Relaxed structures from a DFT study of an O vacancy near the interface of Hf0.5Zr0.5O2/SiO2 on Si(001)

They can include metastable forms and reference structures, such as a clean host or a free molecule. Learned potentials proposed many of the starting structures, and made any amorphous part.

A periodic cell (H4Hf17O129Si122Zr16, charge -2, net moment 2 μB), relaxed in r2SCAN:
288
Lattice="10.8885 0 0 0 10.8885 0 1.0861 -0.355 38.0228" pbc="T T T"
O 2.86 2.746 0.15
O 8.324 8.122 0.208
Si 4.037 3.873 0.299
Si 9.464 9.283 0.278
Si 1.6 1.743 0.404
Si 2.014 7.063 0.395
Si 4.116 9.4 0.445
Si 7.213 6.975 0.513
Si 7.503 1.814 0.575
Si 9.181 3.586 0.616
Si 2.83 0.068 1.624
Si 0.247 8.161 1.556
Si 8.48 0.033 1.721
Si 5.674 2.798 1.67
Si 3.031 5.473 1.74
Si 8.315 5.392 1.818
Si 5.643 8.198 1.761
Si 0.107 2.765 1.851
Si 4.274 1.391 2.993
Si 9.792 6.805 3.016
Si 1.534 9.545 3.013
Si 1.561 4.162 3.083
Si 4.345 6.813 3.15
Si 7.04 9.581 3.065
Si 9.786 1.304 3.203
Si 6.928 4.115 3.18
Si 5.631 0.036 4.396
Si 2.929 2.748 4.391
Si 8.352 2.714 4.449
Si 2.914 8.202 4.398
Si 8.41 8.175 4.385
Si 0.259 -0.042 4.504
Si 0.218 5.496 4.454
Si 5.647 5.478 4.553
Si 1.609 1.381 5.804
Si 6.986 1.371 5.796
Si 4.253 4.088 5.82
Si 9.733 4.098 5.79
Si 7.062 6.846 5.823
Si 1.573 6.853 5.796
Si 9.741 9.505 5.813
Si 4.286 9.552 5.78
Si 8.365 0.004 7.12
Si 0.215 2.736 7.139
Si 5.64 2.735 7.146
Si 2.912 5.479 7.144
Si 5.663 8.2 7.146
Si 2.953 0.025 7.17
Si 8.395 5.456 7.172
Si 0.21 8.164 7.173
Si 4.316 1.386 8.536
Si 9.717 1.369 8.486
Si 1.562 4.123 8.502
Si 7.001 4.088 8.509
Si 4.295 6.817 8.503
Si 9.746 6.813 8.549
Si 1.574 9.533 8.512
Si 7.03 9.554 8.514
Si 11.056 -0.014 9.829
Si 2.955 2.791 9.837
Si 5.695 0.029 9.873
Si 8.35 2.714 9.854
Si 11.098 5.447 9.889
Si 5.649 5.452 9.863
Si 2.955 8.185 9.861
Si 8.369 8.184 9.878
Si 1.563 1.385 11.077
Si 9.685 4.087 11.204
Si 1.587 6.825 11.223
Si 6.992 6.819 11.226
Si 4.358 9.537 11.206
Si 7.03 1.364 11.291
Si 4.318 4.109 11.276
Si 9.705 9.544 11.27
Si 2.967 0.089 12.396
Si 11.062 2.657 12.432
Si 2.967 5.518 12.605
Si 8.339 5.464 12.57
Si 5.682 8.182 12.63
Si 11.109 8.18 12.577
Si 8.332 -0.035 12.697
Si 5.678 2.734 12.654
Si 1.53 4.042 13.714
Si 1.669 9.613 13.748
Si 4.276 1.317 13.927
Si 9.786 1.329 13.934
Si 9.731 6.818 13.931
Si 7.013 4.126 14.03
Si 4.254 6.924 14.051
Si 7.004 9.482 14.155
Si 2.625 2.518 15.067
Si 10.936 5.185 15.068
Si 0.56 0.187 15.168
Si 8.727 2.975 15.191
Si 3.279 8.779 15.22
Si 5.092 10.403 15.23
Si 5.85 5.769 15.315
Si 8.242 7.847 15.46
O 1.568 1.394 15.619
O 9.844 4.089 15.69
O 7.059 6.767 15.78
H 0.838 5.814 16.15
O 3.064 3.317 16.418
O 8.17 2.206 16.527
H 5.368 -0.051 16.632
O 11.206 10.258 16.579
O 5.114 5.408 16.729
O 2.493 8.655 16.694
O 8.914 8.105 16.951
Si 1.292 9.368 17.546
O 6.474 3.564 17.925
Si 7.858 2.728 18.025
Si 2.589 3.377 17.963
O 10.034 5.922 17.988
O 1.065 3.977 18.074
Si 5.307 4.661 18.138
Si 9.787 7.514 18.196
O 11.226 8.254 18.233
O 9.225 3.482 18.516
O 2.67 1.901 18.595
O 3.82 4.214 18.645
Si 10.504 4.506 18.645
O 1.98 10.26 18.711
O 7.453 1.511 18.983
O 5.923 5.595 19.311
Si 2.077 0.756 19.556
O 9.001 7.744 19.627
O 0.57 1.253 19.925
O 6.646 10.09 19.993
O 10.742 4.765 20.215
Si 7.528 0.554 20.272
O 9.124 0.248 20.438
Si 6.382 5.22 20.824
O 2.947 0.589 20.902
Si 10.377 1.021 21.079
O 7.834 4.573 21.077
Si 9.207 8.009 21.224
Hf 5.998 8.825 21.344
O 5.304 4.173 21.47
O 6.374 6.691 21.526
O 10.406 8.956 21.542
O 7.092 1.22 21.666
O 3.273 5.755 21.702
Zr 9.737 4.475 21.838
O 10.026 2.416 21.895
O 4.144 8.238 21.908
O 7.875 8.61 22.047
O 9.342 6.613 22.094
O 2.882 3.141 22.203
Si 3.913 4.367 22.241
O 1.551 7.667 22.187
O 10.996 0.276 22.38
Si 3.025 7.18 22.412
O 5.395 10.297 22.599
Hf 3.181 1.045 22.825
Zr 0.685 9.22 23.146
O 11.316 4.783 23.171
O 2.57 9.964 23.292
Zr 7.593 6.645 23.377
Hf 6.6 0.869 23.569
O 4.931 1.964 23.604
O 1.604 1.811 23.758
O 3.856 4.602 23.896
O 6.468 5.018 23.876
Hf 10.444 1.555 23.991
O 8.428 1.986 24.033
O 8.867 4.872 23.964
O 3.348 7.2 24.079
O 5.88 7.621 24.087
Hf 1.869 3.817 24.225
Zr 4.429 9.209 24.166
O 11.475 7.829 24.716
Zr 10.44 6.011 24.786
O 8.739 7.458 24.834
O 10.643 10.647 24.804
O 6.272 10.153 24.902
Hf 5.035 5.936 25.046
O 3.725 0.311 25.068
Zr 7.511 3.621 25.098
O 11.009 3.081 25.304
O 1.407 5.47 25.5
O 6.601 1.686 25.573
Zr 4.557 2.178 25.816
O 2.718 3.013 25.959
O 5.579 4.042 26.015
Hf 2.139 7.312 26.082
O 3.707 8.745 26.076
O 6.714 6.284 26.365
O 3.759 6.06 26.573
O 8.654 9.734 26.56
O 9.808 5.998 26.669
Hf 8.326 7.584 26.849
Zr 6.83 10.602 26.802
O 1.476 0.795 26.918
O 1.257 9.126 26.933
Hf 10.534 10.458 26.857
O 7.986 3.755 27.005
Zr 3.015 10.447 26.962
O 9.958 1.49 27.129
Hf 0.944 2.735 27.227
O 4.763 0.719 27.376
O 6.578 8.761 27.631
Zr 6.476 4.958 27.965
O 1.847 6.885 28.1
O 9.95 7.929 28.131
O 7.368 1.095 28.188
O 10.399 3.928 28.264
O 2.243 3.792 28.39
Hf 8.891 2.504 28.48
Zr 3.379 5.508 28.597
O 8.04 6.15 28.627
O 4.839 3.867 28.657
Hf 9.978 5.862 28.846
O 5.216 6.486 28.911
O 10.615 10.359 28.95
O 2.758 9.731 28.971
Zr 5.611 1.885 29.068
Zr 11.705 8.532 29.08
O 0.949 1.878 29.431
O 7.217 3.38 29.504
Hf 5.818 8.36 29.486
O 5.453 10.448 29.687
O 3.786 1.532 29.898
O 11.061 6.955 30.226
Hf 2.403 2.985 30.274
O 9.275 1.886 30.36
O 2.782 5.184 30.454
O 7.418 8.169 30.49
Hf 3.669 10.396 30.579
Zr 10.915 0.524 30.687
O 9.563 4.667 30.791
O 4.424 8.482 30.974
O 11.768 9.38 31.012
Zr 7.83 3.265 31.496
O 2.066 0.9 31.652
O 1.07 3.632 31.751
Si 10.593 4.473 32.017
O 3.616 3.454 32.058
O 7.102 5.034 32.148
Si 7.734 8.402 32.053
Hf 11.177 7.853 32.245
O 9.185 7.837 32.347
O 9.892 0.192 32.418
O 2.397 7.251 32.376
O 7.501 9.96 32.382
Si 5.062 2.746 32.472
Zr 2.554 5.182 32.562
O 7.704 1.691 32.67
O 11.244 5.79 32.687
O 3.349 9.938 32.782
O 4.394 1.262 32.929
O 6.512 7.641 32.897
Si 8.395 0.273 33.011
Si 2.905 0.598 33.044
O 4.735 6.002 33.042
Hf 4.061 8.006 33.045
O 9.758 3.594 33.143
Si 6.38 5.984 33.209
O 5.435 3.477 33.957
O 11.203 8.735 34.032
O 2.025 0.859 34.347
O 2.435 5.253 34.529
O 8.222 0.112 34.633
O 7.197 5.861 34.616
Si 9.993 3.46 34.797
O 3.422 7.67 34.917
O 11.514 2.9 35.148
O 8.79 2.541 35.329
O 3.49 2.636 35.437
Si 5.115 2.898 35.444
O 9.656 4.936 35.358
O 9.266 7.49 35.354
Si 1.987 2 35.508
Si 2.454 6.508 35.547
Si 10.76 8.17 35.465
Si 7.788 1.296 35.644
O 6.187 1.65 35.59
Si 8.502 6.077 35.572
O 11.834 7.024 35.855
O 5.449 3.86 36.73
O 10.801 9.26 36.703
O 1.89 1.284 36.966
O 2.888 5.927 37.005
O 8.132 0.833 37.145
O 7.891 5.998 37.076
H 10.742 3.658 37.306
H 5.853 9.616 37.257
O 4.119 7.913 37.986

A periodic cell (H4Hf17O129Si122Zr16), relaxed in r2SCAN:
288
Lattice="10.8885 0 0 0 10.8885 0 1.0861 -0.355 38.0228" pbc="T T T"
O 2.861 2.752 0.133
O 8.324 8.124 0.197
Si 4.041 3.877 0.264
Si 9.462 9.286 0.261
Si 1.601 1.75 0.395
Si 2.011 7.067 0.386
Si 4.112 9.404 0.415
Si 7.211 6.979 0.499
Si 7.51 1.817 0.556
Si 9.186 3.594 0.594
Si 0.247 8.169 1.542
Si 2.834 0.072 1.605
Si 5.678 2.803 1.643
Si 8.484 0.039 1.706
Si 3.04 5.477 1.717
Si 5.641 8.208 1.74
Si 0.109 2.778 1.837
Si 8.32 5.397 1.799
Si 4.278 1.398 2.969
Si 9.793 6.812 2.998
Si 1.538 9.552 2.995
Si 7.039 9.589 3.043
Si 1.567 4.172 3.062
Si 4.349 6.819 3.128
Si 9.789 1.313 3.184
Si 6.932 4.118 3.156
Si 5.634 0.045 4.38
Si 8.356 2.722 4.438
Si 2.934 2.755 4.373
Si 0.223 5.505 4.438
Si 2.918 8.207 4.384
Si 8.41 8.184 4.368
Si 0.261 -0.032 4.489
Si 5.653 5.483 4.534
Si 1.612 1.39 5.788
Si 6.987 1.379 5.782
Si 4.256 4.098 5.802
Si 9.739 4.108 5.775
Si 1.575 6.862 5.783
Si 7.064 6.854 5.806
Si 9.741 9.516 5.795
Si 4.291 9.56 5.763
Si 8.367 0.013 7.117
Si 0.22 2.745 7.135
Si 5.642 2.746 7.141
Si 2.916 5.488 7.138
Si 5.667 8.208 7.141
Si 2.956 0.035 7.162
Si 8.399 5.467 7.166
Si 0.211 8.176 7.165
Si 4.319 1.396 8.529
Si 9.722 1.378 8.481
Si 1.567 4.132 8.498
Si 7.004 4.099 8.503
Si 4.3 6.826 8.498
Si 9.75 6.824 8.543
Si 1.575 9.545 8.504
Si 7.033 9.563 8.511
Si 11.061 -0.005 9.838
Si 2.959 2.8 9.845
Si 5.698 0.041 9.877
Si 8.352 2.724 9.86
Si 5.654 5.462 9.87
Si 11.103 5.459 9.894
Si 2.955 8.196 9.865
Si 8.372 8.193 9.887
Si 1.566 1.396 11.086
Si 9.688 4.1 11.209
Si 1.589 6.837 11.23
Si 6.994 6.831 11.235
Si 4.357 9.552 11.209
Si 7.032 1.376 11.298
Si 4.322 4.121 11.284
Si 9.711 9.553 11.279
Si 2.97 0.101 12.416
Si 11.064 2.671 12.449
Si 2.969 5.53 12.619
Si 8.343 5.477 12.592
Si 5.684 8.198 12.645
Si 11.114 8.19 12.594
Si 8.334 -0.022 12.711
Si 5.683 2.745 12.672
Si 1.534 4.056 13.729
Si 1.672 9.624 13.765
Si 4.284 1.327 13.947
Si 9.788 1.341 13.949
Si 9.737 6.832 13.951
Si 7.017 4.136 14.05
Si 4.258 6.934 14.064
Si 7.005 9.498 14.172
Si 2.63 2.532 15.084
Si 10.943 5.199 15.092
Si 0.562 0.2 15.186
Si 8.732 2.986 15.214
Si 3.282 8.787 15.24
Si 5.852 5.783 15.334
Si 5.097 10.416 15.259
Si 8.244 7.864 15.48
O 1.573 1.407 15.632
O 9.851 4.101 15.704
O 7.063 6.781 15.79
H 0.848 5.828 16.171
O 3.064 3.345 16.425
O 8.18 2.214 16.547
O 11.205 10.265 16.588
H 5.371 -0.038 16.66
O 5.109 5.432 16.744
O 2.491 8.662 16.707
O 8.912 8.124 16.968
Si 1.289 9.376 17.558
O 6.481 3.588 17.924
Si 7.861 2.749 18.041
Si 2.591 3.4 17.971
O 10.029 5.938 17.997
O 1.067 3.998 18.084
Si 5.309 4.678 18.15
Si 9.786 7.529 18.211
O 11.226 8.265 18.25
O 9.227 3.501 18.534
O 2.67 1.918 18.587
O 3.823 4.229 18.658
Si 10.506 4.524 18.653
O 1.977 10.275 18.716
O 7.448 1.541 19.006
O 5.926 5.611 19.324
Si 2.07 0.777 19.545
O 9.004 7.76 19.644
O 11.454 1.28 19.919
O 6.649 10.114 20.009
O 10.746 4.787 20.224
Si 7.528 0.579 20.288
O 9.122 0.27 20.463
Si 6.378 5.236 20.836
O 2.941 0.609 20.892
Si 10.384 1.044 21.082
O 7.833 4.597 21.101
Si 9.209 8.029 21.237
Hf 6 8.839 21.344
O 5.299 4.185 21.48
O 6.363 6.707 21.542
O 10.399 8.984 21.567
O 7.087 1.246 21.684
O 3.274 5.78 21.717
Zr 9.737 4.496 21.838
O 10.03 2.434 21.912
O 4.15 8.264 21.948
O 9.35 6.634 22.112
O 7.871 8.62 22.059
O 2.865 3.164 22.201
Si 3.905 4.384 22.241
O 1.554 7.695 22.205
O 11.029 0.304 22.377
Si 3.026 7.202 22.429
O 5.407 10.309 22.615
Hf 3.157 1.063 22.802
O 11.313 4.813 23.184
Zr 0.688 9.247 23.157
O 2.581 9.995 23.32
Zr 7.597 6.662 23.378
Hf 6.594 0.886 23.576
O 4.9 1.965 23.612
O 1.606 1.833 23.774
O 3.854 4.606 23.902
O 6.476 5.031 23.878
Hf 10.443 1.57 23.987
O 8.424 2.003 24.049
O 8.871 4.892 23.979
O 3.348 7.215 24.101
O 5.884 7.632 24.111
Hf 1.857 3.841 24.224
Zr 4.441 9.224 24.176
O 11.48 7.853 24.733
O 10.628 -0.23 24.804
Zr 10.442 6.038 24.793
O 8.734 7.478 24.851
O 6.273 10.173 24.921
Hf 5.041 5.945 25.039
O 3.736 0.335 25.126
Zr 7.533 3.64 25.101
O 10.999 3.089 25.313
O 1.405 5.491 25.515
O 6.589 1.705 25.584
Zr 4.545 2.227 25.775
O 2.709 3.031 25.96
O 5.592 4.046 25.994
Hf 2.156 7.336 26.074
O 3.718 8.777 26.098
O 6.716 6.28 26.384
O 3.775 6.063 26.575
O 8.643 9.752 26.59
O 9.789 5.997 26.673
Zr 6.843 10.635 26.809
O 1.47 0.796 26.913
Hf 8.318 7.591 26.856
O 1.278 9.136 26.946
Hf 10.543 10.456 26.856
O 7.98 3.746 27.029
Zr 3.031 10.481 26.987
O 9.945 1.482 27.148
Hf 0.935 2.733 27.227
O 4.734 0.901 27.413
O 6.534 8.794 27.631
Zr 6.488 4.949 27.963
O 1.878 6.883 28.107
O 9.958 7.927 28.125
O 7.319 1.125 28.236
O 10.402 3.928 28.275
O 2.26 3.766 28.393
Hf 8.894 2.506 28.498
O 4.906 3.664 28.52
Zr 3.343 5.49 28.569
O 8.033 6.149 28.638
Hf 9.971 5.865 28.843
O 5.207 6.416 28.933
O 10.62 10.348 28.95
O 2.783 9.73 28.977
Zr 11.713 8.53 29.08
Zr 5.627 1.872 29.235
O 0.943 1.867 29.43
Hf 5.785 8.335 29.476
O 7.233 3.381 29.564
O 5.447 10.479 29.72
O 3.782 1.521 29.976
O 11.078 6.938 30.214
Hf 2.381 2.968 30.294
O 9.289 1.892 30.374
O 2.85 5.133 30.447
O 7.386 8.159 30.469
Hf 3.648 10.379 30.615
Zr 10.913 0.505 30.692
O 9.561 4.671 30.803
O 4.427 8.481 30.98
O 0.899 9.367 31.004
Zr 7.9 3.275 31.529
O 2.025 0.88 31.669
O 1.065 3.646 31.752
Si 10.596 4.488 32.028
Si 7.719 8.383 32.034
O 3.583 3.408 32.092
O 7.071 4.997 32.148
Hf 11.174 7.848 32.243
O 9.179 7.826 32.305
O 9.873 0.156 32.401
O 2.403 7.228 32.359
O 7.478 9.938 32.37
Si 5.02 2.669 32.454
O 7.693 1.667 32.646
Zr 2.564 5.169 32.577
O 11.242 5.796 32.704
O 3.288 9.894 32.79
O 4.362 1.188 32.916
O 6.503 7.613 32.88
Si 8.379 0.247 33.001
Si 2.858 0.556 33.06
O 9.746 3.592 33.133
O 4.722 5.975 33.056
Hf 4.054 7.986 33.058
Si 6.367 5.962 33.209
O 5.451 3.4 33.913
O 11.194 8.726 34.021
O 1.992 0.83 34.363
O 2.425 5.235 34.533
O 8.212 0.091 34.62
O 7.189 5.838 34.609
Si 9.982 3.449 34.797
O 3.406 7.653 34.916
O 11.504 2.893 35.134
O 8.773 2.526 35.305
O 9.254 7.481 35.335
O 3.485 2.614 35.404
Si 5.113 2.863 35.419
O 9.645 4.925 35.352
Si 1.975 1.992 35.504
Si 2.435 6.493 35.55
Si 10.747 8.161 35.456
Si 7.782 1.274 35.635
O 6.179 1.616 35.59
Si 8.493 6.068 35.565
O 11.816 7.011 35.846
O 5.445 3.848 36.688
O 10.794 9.257 36.685
O 1.88 1.293 36.966
O 2.872 5.917 37.005
O 8.144 0.819 37.133
O 7.883 5.996 37.068
H 5.848 9.616 37.226
H 10.753 3.666 37.286
O 4.114 7.914 37.966

A periodic cell (H4Hf17O129Si122Zr16, charge +1, net moment 1 μB), relaxed in r2SCAN:
288
Lattice="10.8885 0 0 0 10.8885 0 1.0861 -0.355 38.0228" pbc="T T T"
O 2.848 2.743 0.166
O 8.317 8.13 0.176
Si 9.454 9.293 0.273
Si 1.586 1.742 0.45
Si 4.006 3.883 0.391
Si 1.997 7.071 0.408
Si 4.097 9.405 0.433
Si 7.203 6.987 0.494
Si 7.502 1.818 0.56
Si 9.172 3.596 0.611
Si 2.822 0.063 1.636
Si 0.231 8.17 1.557
Si 8.466 0.04 1.716
Si 5.671 2.786 1.68
Si 5.63 8.206 1.745
Si 8.301 5.403 1.803
Si 2.997 5.493 1.78
Si 0.089 2.784 1.867
Si 4.264 1.388 3
Si 9.774 6.812 3.01
Si 1.522 9.547 3.018
Si 1.535 4.172 3.106
Si 7.024 9.587 3.054
Si 9.769 1.311 3.202
Si 6.926 4.118 3.173
Si 4.341 6.83 3.153
Si 5.622 0.037 4.401
Si 2.919 2.754 4.395
Si 2.907 8.211 4.407
Si 8.395 8.185 4.38
Si 0.245 -0.033 4.504
Si 8.344 2.723 4.457
Si 0.195 5.51 4.466
Si 5.641 5.481 4.548
Si 1.597 1.387 5.804
Si 6.974 1.379 5.795
Si 4.244 4.098 5.816
Si 9.722 4.108 5.797
Si 1.562 6.863 5.799
Si 7.052 6.853 5.818
Si 9.727 9.515 5.808
Si 4.278 9.56 5.785
Si 8.356 0.014 7.127
Si 0.208 2.745 7.149
Si 2.904 5.489 7.149
Si 2.943 0.036 7.177
Si 5.629 2.746 7.152
Si 8.383 5.468 7.182
Si 5.655 8.206 7.154
Si 11.087 8.178 7.177
Si 4.308 1.396 8.539
Si 9.71 1.377 8.491
Si 1.557 4.132 8.507
Si 6.99 4.099 8.513
Si 4.288 6.824 8.508
Si 1.563 9.545 8.516
Si 7.022 9.563 8.518
Si 9.739 6.825 8.552
Si 11.05 -0.004 9.846
Si 5.689 0.04 9.883
Si 8.341 2.724 9.865
Si 2.95 2.802 9.852
Si 5.642 5.462 9.878
Si 11.094 5.461 9.899
Si 2.945 8.196 9.872
Si 8.363 8.196 9.892
Si 1.558 1.397 11.087
Si 9.679 4.101 11.207
Si 1.58 6.837 11.235
Si 6.985 6.835 11.236
Si 4.349 9.55 11.213
Si 7.023 1.374 11.302
Si 4.312 4.12 11.289
Si 9.7 9.554 11.285
Si 2.965 0.102 12.415
Si 11.055 2.672 12.444
Si 2.96 5.529 12.621
Si 8.339 5.483 12.587
Si 5.676 8.197 12.649
Si 11.105 8.192 12.596
Si 8.324 -0.021 12.715
Si 5.674 2.744 12.672
Si 1.523 4.055 13.724
Si 1.667 9.624 13.761
Si 4.278 1.324 13.947
Si 9.784 1.343 13.944
Si 7.014 4.14 14.035
Si 9.729 6.834 13.952
Si 4.252 6.927 14.064
Si 6.995 9.5 14.175
Si 2.62 2.529 15.072
Si 10.938 5.201 15.088
Si 0.558 0.203 15.178
Si 8.73 2.996 15.196
Si 3.276 8.78 15.23
Si 5.853 5.776 15.325
Si 5.086 10.413 15.262
Si 8.231 7.864 15.477
O 1.567 1.407 15.641
O 9.846 4.104 15.71
O 7.054 6.78 15.794
H 0.844 5.829 16.168
O 3.064 3.358 16.405
O 8.159 2.228 16.525
O 11.191 10.256 16.577
H 5.355 -0.043 16.666
O 5.126 5.398 16.738
O 2.478 8.64 16.695
O 8.895 8.122 16.974
Si 1.276 9.359 17.533
Si 2.588 3.401 17.945
Si 7.861 2.73 18.026
O 6.465 3.547 17.982
O 10.015 5.929 17.993
O 1.062 3.989 18.071
Si 5.302 4.657 18.147
Si 9.778 7.521 18.2
O 11.217 8.257 18.247
O 2.672 1.911 18.548
O 9.222 3.487 18.533
Si 10.499 4.512 18.628
O 3.812 4.225 18.656
O 1.967 10.259 18.692
O 7.5 1.486 18.968
O 5.915 5.602 19.322
Si 2.066 0.77 19.491
O 9.01 7.743 19.65
O 0.57 1.285 19.888
O 6.681 10.08 19.99
O 10.744 4.771 20.207
Si 7.558 0.547 20.258
O 9.146 0.235 20.483
O 2.944 0.595 20.84
Si 6.369 5.206 20.823
Si 10.412 1.028 21.064
O 7.828 4.581 21.107
Si 9.21 8.005 21.238
Hf 6.008 8.8 21.3
O 5.297 4.148 21.47
O 6.35 6.67 21.547
O 7.097 1.235 21.642
O 10.381 8.975 21.602
O 3.278 5.753 21.728
Zr 9.739 4.475 21.806
O 10.045 2.409 21.911
O 4.161 8.239 21.966
O 9.362 6.61 22.117
O 7.859 8.578 22.053
O 2.838 3.149 22.172
Si 3.901 4.346 22.225
O 1.56 7.678 22.203
O 11.104 0.304 22.349
Si 3.03 7.176 22.428
O 5.433 10.269 22.575
Hf 3.132 1.042 22.734
Zr 0.703 9.237 23.148
O 11.31 4.8 23.171
O 2.604 9.982 23.307
Zr 7.593 6.623 23.356
Hf 6.6 0.865 23.516
O 4.884 1.924 23.535
O 1.631 1.82 23.79
O 3.867 4.539 23.902
O 6.476 4.988 23.877
Hf 10.462 1.561 23.961
O 8.435 1.975 24.041
O 8.873 4.868 23.98
O 3.351 7.177 24.101
O 5.889 7.59 24.12
Zr 4.462 9.196 24.142
Hf 1.846 3.831 24.21
O 11.489 7.85 24.734
Zr 10.45 6.033 24.758
O 8.737 7.452 24.833
O 10.644 10.65 24.785
O 6.311 10.141 24.865
Hf 5.04 5.914 25.028
O 3.775 0.304 25.122
Zr 7.546 3.615 25.087
O 11.004 3.071 25.308
O 6.564 1.688 25.532
O 1.407 5.481 25.5
Zr 4.526 2.247 25.652
O 2.703 3.038 25.969
O 5.6 4.025 26.001
Hf 2.165 7.321 26.062
O 3.731 8.76 26.082
O 6.726 6.265 26.383
O 8.686 9.722 26.541
O 3.783 6.045 26.573
O 9.807 5.986 26.656
Zr 6.908 10.594 26.728
Hf 8.344 7.564 26.827
Hf 10.579 10.443 26.832
O 1.484 0.788 26.888
O 1.304 9.132 26.94
O 7.971 3.725 27.034
Zr 3.049 10.475 26.951
O 9.973 1.467 27.144
Hf 0.963 2.727 27.222
O 4.683 0.996 27.383
O 6.563 8.786 27.588
Zr 6.491 4.961 27.955
O 1.876 6.873 28.102
O 9.982 7.924 28.107
O 7.344 1.082 28.178
O 10.415 3.91 28.273
Hf 8.893 2.488 28.446
O 2.27 3.767 28.419
O 4.905 3.702 28.538
Zr 3.358 5.489 28.564
O 8.072 6.103 28.642
Hf 10.02 5.869 28.812
O 5.221 6.438 28.917
O 10.632 10.356 28.944
O 2.774 9.768 28.975
Zr 5.601 1.828 29.067
Zr 0.838 8.54 29.077
O 1.051 1.834 29.448
Hf 5.793 8.354 29.435
O 7.202 3.309 29.597
O 5.419 10.478 29.617
O 3.935 1.574 30.158
O 11.098 6.957 30.213
O 9.371 1.952 30.33
Hf 2.441 2.983 30.323
O 7.403 8.179 30.418
O 2.905 5.135 30.46
Hf 3.655 10.382 30.609
Zr 10.94 0.517 30.684
O 9.617 4.7 30.825
O 4.463 8.521 30.976
O 0.92 9.4 31.01
Zr 8.039 3.327 31.467
O 2.063 0.903 31.712
O 1.116 3.68 31.758
Si 7.726 8.405 31.985
Si 10.652 4.514 32.053
O 7.018 4.927 32.135
O 3.615 3.462 32.154
O 9.193 7.878 32.267
Hf 11.186 7.888 32.251
O 7.435 9.955 32.321
O 9.804 0.235 32.361
O 2.432 7.288 32.36
O 7.563 1.695 32.467
Zr 2.58 5.247 32.583
O 11.272 5.834 32.72
Si 4.914 2.732 32.763
O 6.529 7.605 32.827
O 3.348 9.929 32.798
Si 8.295 0.302 32.93
O 4.737 6.001 33.047
Si 2.851 0.556 33.12
O 4.346 1.245 33.13
O 9.781 3.598 33.126
Hf 4.099 8.015 33.076
Si 6.384 5.962 33.187
O 11.194 8.776 34.014
O 5.418 3.513 34.102
O 1.975 0.821 34.414
O 8.093 0.194 34.543
O 2.455 5.259 34.532
O 7.232 5.856 34.565
Si 9.979 3.463 34.813
O 3.443 7.665 34.914
O 11.485 2.882 35.157
O 8.722 2.577 35.265
O 9.669 4.952 35.335
O 9.273 7.504 35.309
O 3.446 2.64 35.479
Si 10.76 8.196 35.456
Si 7.746 1.326 35.647
Si 1.947 1.982 35.566
Si 5.065 2.913 35.596
Si 8.513 6.095 35.556
Si 2.459 6.514 35.561
O 6.143 1.673 35.685
O 11.839 7.045 35.807
O 10.8 9.273 36.692
O 5.41 3.913 36.822
O 1.857 1.277 37.016
O 2.866 5.929 37.014
O 7.887 6.017 37.044
O 8.184 0.834 37.105
H 5.824 9.623 37.239
H 10.727 3.659 37.295
O 4.101 7.913 37.976
